Relaxed structures: P63/mmc NiSb(10-11) on Fm-3m Co2MnSn(100)

3 cells of NiSb(10-11) on 4 of Co2MnSn(100), with [01-1-1] along [011]; the film is strained by +1.1% and −3.1% in the plane and +1.0% along its normal. The learned potential PET-MAD placed the film on the substrate, for up to three pairs of terminations. DFT then relaxed up to 6 Å on each side of the interface, with the rest of the substrate held and the rest of the film rigid, and the same atoms of each slab alone.

The interface (32 Co, 16 Mn, 30 Ni, 30 Sb and 16 Sn atoms), relaxed in r2SCAN+rVV10:
124
Lattice="8.394 0 0 0 8.394 0 0 0 38.4" pbc="T T F"
Mn 0 0 6.956
Mn 4.197 0 6.956
Sn 2.099 2.099 6.956
Sn 6.296 2.099 6.956
Mn 0 4.197 6.956
Mn 4.197 4.197 6.956
Sn 2.099 6.296 6.956
Sn 6.296 6.296 6.956
Co 2.099 0 8.44
Co 6.296 0 8.44
Co 0 2.099 8.44
Co 4.197 2.099 8.44
Co 2.099 4.197 8.44
Co 6.296 4.197 8.44
Co 0 6.296 8.44
Co 4.197 6.296 8.44
Sn 0 0 9.924
Sn 4.197 0 9.924
Mn 2.099 2.099 9.924
Mn 6.296 2.099 9.924
Sn 0 4.197 9.924
Sn 4.197 4.197 9.924
Mn 2.099 6.296 9.924
Mn 6.296 6.296 9.924
Co 2.099 0 11.408
Co 6.296 0 11.408
Co 0 2.099 11.408
Co 4.197 2.099 11.408
Co 2.099 4.197 11.408
Co 6.296 4.197 11.408
Co 0 6.296 11.408
Co 4.197 6.296 11.408
Mn 4.194 0.004 12.904
Sn 2.126 2.111 12.886
Sn 6.297 2.096 12.88
Mn 4.198 4.196 12.907
Mn 8.39 4.2 12.903
Sn 2.084 6.309 12.898
Sn 6.283 6.268 12.886
Mn 0.001 8.393 12.9
Co 2.079 0.041 14.406
Co 0.053 2.077 14.366
Co 4.215 2.11 14.427
Co 2.101 4.219 14.394
Co 6.284 4.179 14.426
Co 4.173 6.29 14.393
Co 8.351 6.315 14.409
Co 6.321 8.342 14.369
Mn 6.4 1.996 15.69
Mn 2.026 6.368 15.837
Mn 2.122 2.157 15.931
Sn 0.049 4.18 15.855
Sn 4.139 4.253 15.931
Mn 6.237 6.268 15.932
Sn 4.214 8.34 15.854
Sn 0.018 8.378 15.949
Co 4.612 2.055 17.301
Co 6.334 3.776 17.308
Co 2.237 0.156 17.497
Co 2.032 4.584 17.538
Co 8.239 6.161 17.494
Co 3.81 6.358 17.537
Co 6.242 0.268 17.636
Co 8.138 2.152 17.634
Ni 2.613 2.477 18.419
Ni 5.921 5.785 18.42
Ni 0.112 8.284 18.63
Sb 1.8 6.597 19.389
Sb 4.463 1.058 19.663
Sb 7.341 3.936 19.663
Sb 4.074 4.324 19.681
Ni 7.003 1.396 19.919
Ni 1.497 4.133 19.975
Ni 4.264 6.902 19.973
Sb 1.134 1.593 20.152
Sb 6.804 7.265 20.153
Ni 2.774 0.002 21.291
Ni 5.53 2.869 21.264
Ni 0.004 5.625 21.29
Sb 7.12 1.279 22.523
Sb 1.586 4.042 22.525
Sb 4.356 6.812 22.524
Ni 1.305 1.457 22.747
Ni 4.126 4.273 22.742
Ni 6.941 7.093 22.747
Sb 3.866 1.735 22.942
Sb 6.664 4.533 22.942
Sb 1.094 7.304 22.93
Ni 5.451 0.15 24.158
Ni 8.249 2.948 24.158
Ni 2.653 5.746 24.158
Sb 1.445 1.358 25.354
Sb 4.243 4.156 25.354
Sb 7.041 6.954 25.354
Ni 3.995 1.605 25.584
Ni 6.794 4.403 25.584
Ni 1.198 7.201 25.584
Sb 6.546 1.852 25.813
Sb 0.95 4.65 25.813
Sb 3.748 7.448 25.813
Ni 8.144 0.257 26.987
Ni 2.548 3.055 26.987
Ni 5.346 5.853 26.987
Sb 4.129 1.472 28.235
Sb 6.927 4.27 28.235
Sb 1.331 7.068 28.235
Ni 6.698 1.704 28.427
Ni 1.102 4.502 28.427
Ni 3.9 7.3 28.427
Sb 0.844 1.961 28.61
Sb 3.642 4.759 28.61
Sb 6.44 7.557 28.61
Ni 2.449 0.354 29.843
Ni 5.247 3.152 29.843
Ni 8.045 5.95 29.843
Sb 6.844 1.557 31.084
Ni 0.934 1.869 31.067
Sb 1.248 4.355 31.084
Ni 3.732 4.667 31.067
Sb 4.046 7.153 31.084
Ni 6.53 7.465 31.067
Sb 3.468 2.134 31.533
Sb 6.266 4.932 31.533
Sb 0.67 7.73 31.533

The strained slab of P63/mmc NiSb(10-11) alone (30 Ni and 30 Sb atoms), relaxed in r2SCAN+rVV10:
60
Lattice="8.394 0 0 0 8.394 0 0 0 25.92" pbc="T T F"
Ni 2.835 2.765 6.577
Ni 5.633 5.563 6.577
Ni 0.037 8.361 6.577
Sb 4.453 1.147 7.355
Sb 7.251 3.946 7.355
Sb 1.655 6.743 7.355
Ni 6.935 1.463 7.85
Ni 1.339 4.261 7.85
Ni 4.137 7.059 7.85
Sb 1.076 1.726 7.866
Sb 3.874 4.524 7.865
Sb 6.672 7.322 7.866
Ni 2.67 0.135 9.118
Ni 5.467 2.933 9.118
Ni 8.265 5.731 9.118
Sb 7.046 1.356 10.361
Sb 1.45 4.154 10.361
Sb 4.248 6.952 10.361
Ni 1.214 1.591 10.514
Ni 4.012 4.389 10.514
Ni 6.81 7.187 10.514
Sb 3.78 1.823 10.709
Sb 6.578 4.621 10.709
Sb 0.982 7.419 10.709
Ni 5.356 0.248 11.956
Ni 8.154 3.046 11.956
Ni 2.558 5.844 11.956
Sb 1.35 1.456 13.152
Sb 4.147 4.255 13.152
Sb 6.946 7.053 13.152
Ni 3.9 1.704 13.382
Ni 6.698 4.502 13.382
Ni 1.102 7.3 13.382
Sb 6.451 1.951 13.611
Sb 0.855 4.749 13.611
Sb 3.653 7.547 13.611
Ni 8.049 0.355 14.785
Ni 2.453 3.154 14.785
Ni 5.251 5.951 14.785
Sb 4.034 1.571 16.033
Sb 6.832 4.369 16.033
Sb 1.236 7.167 16.033
Ni 6.603 1.803 16.225
Ni 1.006 4.6 16.225
Ni 3.804 7.398 16.225
Sb 0.749 2.06 16.408
Sb 3.547 4.858 16.408
Sb 6.345 7.656 16.408
Ni 2.354 0.453 17.641
Ni 5.152 3.251 17.641
Ni 7.95 6.049 17.641
Sb 6.749 1.655 18.881
Ni 0.839 1.968 18.865
Sb 1.153 4.454 18.881
Ni 3.637 4.766 18.865
Sb 3.951 7.252 18.881
Ni 6.435 7.564 18.865
Sb 3.373 2.233 19.331
Sb 6.171 5.031 19.331
Sb 0.575 7.829 19.331

The interface (32 Co, 16 Mn, 30 Ni, 30 Sb and 16 Sn atoms), relaxed in r2SCAN+rVV10:
124
Lattice="8.394 0 0 0 8.394 0 0 0 38.4" pbc="T T F"
Mn 0 0 6.738
Mn 4.197 0 6.738
Sn 2.099 2.099 6.738
Sn 6.296 2.099 6.738
Mn 0 4.197 6.738
Mn 4.197 4.197 6.738
Sn 2.099 6.296 6.738
Sn 6.296 6.296 6.738
Co 2.099 0 8.222
Co 6.296 0 8.222
Co 0 2.099 8.222
Co 4.197 2.099 8.222
Co 2.099 4.197 8.222
Co 6.296 4.197 8.222
Co 0 6.296 8.222
Co 4.197 6.296 8.222
Sn 0 0 9.706
Sn 4.197 0 9.706
Mn 2.099 2.099 9.706
Mn 6.296 2.099 9.706
Sn 0 4.197 9.706
Sn 4.197 4.197 9.706
Mn 2.099 6.296 9.706
Mn 6.296 6.296 9.706
Co 2.099 0 11.19
Co 6.296 0 11.19
Co 0 2.099 11.19
Co 4.197 2.099 11.19
Co 2.099 4.197 11.19
Co 6.296 4.197 11.19
Co 0 6.296 11.19
Co 4.197 6.296 11.19
Mn 4.194 0.003 12.658
Sn 2.103 2.095 12.673
Sn 6.299 2.112 12.674
Mn 0.001 4.196 12.691
Mn 4.2 4.196 12.675
Sn 2.084 6.292 12.674
Sn 6.293 6.298 12.67
Mn 0 8.391 12.674
Co 6.314 0.005 14.152
Co 0.014 2.096 14.16
Co 4.205 2.128 14.168
Co 2.103 4.184 14.161
Co 6.319 4.234 14.193
Co 4.19 6.276 14.151
Co 8.357 6.271 14.193
Co 2.07 8.387 14.166
Sn 4.23 8.358 15.525
Mn 2.099 2.099 15.623
Mn 6.34 2.159 15.586
Mn 2.037 6.252 15.585
Sn 0.039 4.156 15.709
Sn 4.231 4.254 15.659
Sn 8.34 8.363 15.653
Mn 6.282 6.311 15.779
Co 4.223 2.002 17.032
Co 2.196 8.375 17.034
Co 0.035 1.972 17.176
Co 6.345 4.136 17.218
Co 2.219 4.166 17.169
Co 0.058 6.249 17.211
Co 6.136 0.423 17.265
Co 3.752 6.469 17.286
Sb 2.109 2.103 18.682
Sb 4.838 5.019 19.04
Sb 7.598 7.775 19.035
Sb 7.142 2.729 19.209
Sb 1.496 5.472 19.196
Sb 4.385 8.232 19.184
Ni 4.67 2.409 19.29
Ni 7.372 5.242 19.322
Ni 1.818 7.94 19.299
Ni 0.33 1.186 20.467
Ni 3.029 3.888 20.469
Ni 5.882 6.732 20.691
Sb 4.645 2.354 21.796
Sb 7.483 5.13 21.814
Sb 1.863 7.967 21.801
Ni 7.227 2.578 21.953
Ni 1.64 5.385 21.951
Ni 4.41 8.201 21.971
Sb 6.983 0.062 22.222
Sb 1.391 2.826 22.158
Sb 4.156 5.629 22.222
Ni 2.964 1.254 23.424
Ni 5.756 4.036 23.395
Ni 0.182 6.855 23.397
Sb 7.348 2.466 24.607
Sb 1.752 5.263 24.607
Sb 4.55 8.062 24.607
Ni 1.505 2.713 24.837
Ni 4.303 5.511 24.837
Ni 7.101 8.309 24.837
Sb 1.258 0.162 25.066
Sb 4.056 2.96 25.066
Sb 6.854 5.758 25.066
Ni 5.645 1.371 26.264
Ni 0.049 4.169 26.264
Ni 2.847 6.967 26.264
Sb 1.638 2.58 27.471
Sb 4.436 5.378 27.471
Sb 7.234 8.176 27.471
Ni 1.395 0.027 27.684
Ni 4.193 2.825 27.684
Ni 6.991 5.623 27.684
Sb 3.952 0.267 27.859
Sb 6.75 3.065 27.859
Sb 1.154 5.863 27.859
Ni 8.337 1.475 29.084
Ni 2.741 4.273 29.084
Ni 5.539 7.071 29.084
Sb 4.34 2.679 30.314
Sb 7.138 5.477 30.314
Sb 1.542 8.275 30.314
Ni 4.08 0.141 30.385
Ni 6.878 2.939 30.385
Ni 1.282 5.737 30.385
Sb 6.56 0.46 30.837
Sb 0.964 3.258 30.837
Sb 3.762 6.056 30.837
Ni 2.57 1.648 31.633
Ni 5.368 4.446 31.633
Ni 8.165 7.244 31.633

The strained slab of P63/mmc NiSb(10-11) alone (30 Ni and 30 Sb atoms), relaxed in r2SCAN+rVV10:
60
Lattice="8.394 0 0 0 8.394 0 0 0 25.92" pbc="T T F"
Sb 2.093 2.124 6.59
Sb 4.891 4.922 6.59
Sb 7.689 7.72 6.59
Sb 7.118 2.693 6.998
Sb 1.522 5.491 6.998
Sb 4.32 8.289 6.998
Ni 4.628 2.385 7.061
Ni 7.426 5.183 7.061
Ni 1.83 7.981 7.061
Ni 0.301 1.12 8.247
Ni 3.099 3.918 8.247
Ni 5.897 6.716 8.247
Sb 4.687 2.332 9.518
Sb 7.485 5.13 9.518
Sb 1.889 7.928 9.518
Ni 7.238 2.578 9.672
Ni 1.642 5.376 9.672
Ni 4.44 8.174 9.672
Sb 1.423 2.797 9.847
Sb 4.221 5.595 9.847
Sb 7.019 8.393 9.847
Ni 2.991 1.23 11.139
Ni 5.789 4.028 11.139
Ni 0.193 6.826 11.139
Sb 7.384 2.434 12.307
Sb 1.788 5.232 12.307
Sb 4.586 8.03 12.307
Ni 1.541 2.681 12.537
Ni 4.339 5.479 12.537
Ni 7.137 8.277 12.537
Sb 1.294 0.13 12.766
Sb 4.092 2.928 12.766
Sb 6.89 5.726 12.766
Ni 5.682 1.339 13.963
Ni 0.086 4.137 13.963
Ni 2.884 6.935 13.963
Sb 1.674 2.549 15.171
Sb 4.472 5.346 15.171
Sb 7.27 8.144 15.171
Ni 4.229 2.793 15.384
Ni 7.027 5.591 15.384
Ni 1.431 8.389 15.384
Sb 3.989 0.235 15.559
Sb 6.787 3.033 15.559
Sb 1.191 5.831 15.559
Ni 8.373 1.443 16.784
Ni 2.777 4.241 16.784
Ni 5.575 7.039 16.784
Sb 4.376 2.647 18.014
Sb 7.174 5.445 18.014
Sb 1.578 8.243 18.014
Ni 4.116 0.11 18.085
Ni 6.914 2.908 18.085
Ni 1.318 5.706 18.085
Sb 6.596 0.428 18.537
Sb 1 3.226 18.537
Sb 3.798 6.024 18.537
Ni 2.606 1.616 19.333
Ni 5.404 4.414 19.333
Ni 8.202 7.212 19.333

The interface (32 Co, 16 Mn, 30 Ni, 30 Sb and 16 Sn atoms), relaxed in r2SCAN+rVV10:
124
Lattice="8.394 0 0 0 8.394 0 0 0 38.4" pbc="T T F"
Co 2.099 0 6.765
Co 6.296 0 6.765
Co 0 2.099 6.765
Co 4.197 2.099 6.765
Co 2.099 4.197 6.765
Co 6.296 4.197 6.765
Co 0 6.296 6.765
Co 4.197 6.296 6.765
Sn 0 0 8.249
Sn 4.197 0 8.249
Mn 2.099 2.099 8.249
Mn 6.296 2.099 8.249
Sn 0 4.197 8.249
Sn 4.197 4.197 8.249
Mn 2.099 6.296 8.249
Mn 6.296 6.296 8.249
Co 2.099 0 9.732
Co 6.296 0 9.732
Co 0 2.099 9.732
Co 4.197 2.099 9.732
Co 2.099 4.197 9.732
Co 6.296 4.197 9.732
Co 0 6.296 9.732
Co 4.197 6.296 9.732
Mn 0 0 11.216
Mn 4.197 0 11.216
Sn 2.099 2.099 11.216
Sn 6.296 2.099 11.216
Mn 0 4.197 11.216
Mn 4.197 4.197 11.216
Sn 2.099 6.296 11.216
Sn 6.296 6.296 11.216
Co 6.292 0.003 12.703
Co 0.011 2.084 12.703
Co 4.198 2.107 12.699
Co 2.1 4.195 12.703
Co 6.292 4.2 12.691
Co 4.186 6.308 12.703
Co 8.393 6.289 12.695
Co 2.096 8.391 12.702
Sn 4.181 0.022 14.184
Mn 2.118 2.083 14.191
Mn 6.298 2.106 14.16
Sn 4.203 4.211 14.166
Sn 8.39 4.191 14.156
Mn 2.083 6.297 14.201
Mn 6.284 6.304 14.173
Sn 0.01 8.355 14.178
Co 0.072 2.044 15.645
Co 4.207 2.133 15.728
Co 2.115 4.163 15.665
Co 6.292 4.265 15.688
Co 4.166 6.323 15.679
Co 8.319 6.263 15.738
Co 6.296 8.39 15.651
Co 2.091 8.39 15.766
Sn 6.405 2.107 17.042
Mn 0.065 4.068 17.021
Mn 4.157 4.277 17.142
Mn 4.229 0.054 17.185
Sn 2.027 6.234 17.18
Sn 6.159 6.402 17.233
Mn 8.361 8.364 17.24
Sn 2.128 2.104 17.271
Ni 4.574 2.39 18.659
Ni 8.04 5.76 18.662
Ni 2.127 8.311 18.696
Sb 0.905 3.891 19.807
Sb 6.445 1.052 19.891
Sb 3.699 6.658 19.875
Ni 0.618 1.344 20.14
Ni 3.476 4.112 20.137
Sb 6.012 4.316 20.103
Ni 6.241 6.881 20.054
Sb 3.132 1.532 20.432
Sb 0.44 7.262 20.383
Ni 7.547 2.804 21.476
Ni 1.979 5.564 21.524
Ni 4.802 8.337 21.574
Sb 3.579 3.986 22.726
Sb 6.385 6.745 22.705
Sb 0.721 1.233 22.762
Ni 6.113 4.215 22.943
Ni 3.303 1.412 22.987
Ni 0.55 7.052 22.977
Sb 0.281 4.468 23.131
Sb 5.879 1.673 23.152
Sb 3.092 7.249 23.17
Ni 7.455 0.094 24.381
Ni 1.859 2.892 24.381
Ni 4.657 5.69 24.381
Sb 3.449 1.302 25.577
Sb 6.247 4.1 25.577
Sb 0.651 6.898 25.577
Ni 5.999 1.549 25.807
Ni 0.403 4.347 25.807
Ni 3.201 7.145 25.807
Sb 0.156 1.796 26.036
Sb 2.954 4.594 26.036
Sb 5.752 7.392 26.036
Ni 1.754 0.201 27.21
Ni 4.552 2.999 27.21
Ni 7.35 5.797 27.21
Sb 6.133 1.416 28.457
Sb 0.537 4.214 28.457
Sb 3.335 7.012 28.457
Ni 0.307 1.648 28.65
Ni 3.106 4.446 28.65
Ni 5.904 7.244 28.65
Sb 2.848 1.905 28.833
Sb 5.646 4.703 28.833
Sb 0.05 7.501 28.833
Ni 4.453 0.298 30.066
Ni 7.251 3.096 30.066
Ni 1.655 5.894 30.066
Sb 0.454 1.501 31.306
Ni 2.938 1.813 31.29
Sb 3.252 4.299 31.306
Ni 5.736 4.612 31.29
Sb 6.05 7.097 31.306
Ni 0.14 7.41 31.29
Sb 5.472 2.078 31.756
Sb 8.27 4.876 31.756
Sb 2.674 7.674 31.756
